Relaxed crystal structures

SrPd4B (Pnma), relaxed in r2SCAN:
{"group": "Pnma", "cell": {"a": 6.091, "b": 5.53, "c": 11.901}, "sites": [["Sr", "4c", 0.1897, 0.25, 0.1605], ["Pd", "4c", 0.113, 0.25, 0.7336], ["Pd", "4c", 0.4381, 0.25, 0.5586], ["Pd", "8d", 0.1646, 0.5028, 0.4147], ["B", "4c", 0.099, 0.25, 0.5526]]}

Sr2Pd6B (Fm-3m), relaxed in r2SCAN:
{"group": "Fm-3m", "cell": {"a": 8.5}, "sites": [["Sr", "8c", 0.25, 0.25, 0.25], ["Pd", "24e", 0.2541, 0, 0], ["B", "4a", 0, 0, 0]]}

SrPd (Fm-3m), relaxed in r2SCAN:
{"group": "Fm-3m", "cell": {"a": 6.162}, "sites": [["Sr", "4a", 0, 0, 0], ["Pd", "4b", 0.5, 0.5, 0.5]]}

Pd2B (I41/amd), relaxed in PBEsol:
{"group": "I4_1/amd", "origin": 1, "cell": {"a": 4.29, "c": 8.177}, "sites": [["B", "4a", 0, 0, 0], ["Pd", "8e", 0, 0, 0.2518]]}

Sr3Pd2 (P4/mbm), relaxed in r2SCAN:
{"group": "P4/mbm", "cell": {"a": 8.184, "c": 4.494}, "sites": [["Sr", "2a", 0, 0, 0], ["Sr", "4h", 0.1612, 0.6612, 0.5], ["Pd", "4g", 0.378, 0.878, 0]]}

SrPd2 (P63/mmc), relaxed in r2SCAN:
{"group": "P6_3/mmc", "cell": {"a": 5.543, "c": 9.153}, "sites": [["Sr", "4f", "1/3", "2/3", 0.0664], ["Pd", "2a", 0, 0, 0], ["Pd", "6h", 0.8324, 0.6648, 0.25]]}

SrPd2 (Fd-3m), relaxed in PBEsol:
{"group": "Fd-3m", "origin": 2, "cell": {"a": 7.778}, "sites": [["Sr", "8b", 0.375, 0.375, 0.375], ["Pd", "16c", 0, 0, 0]]}
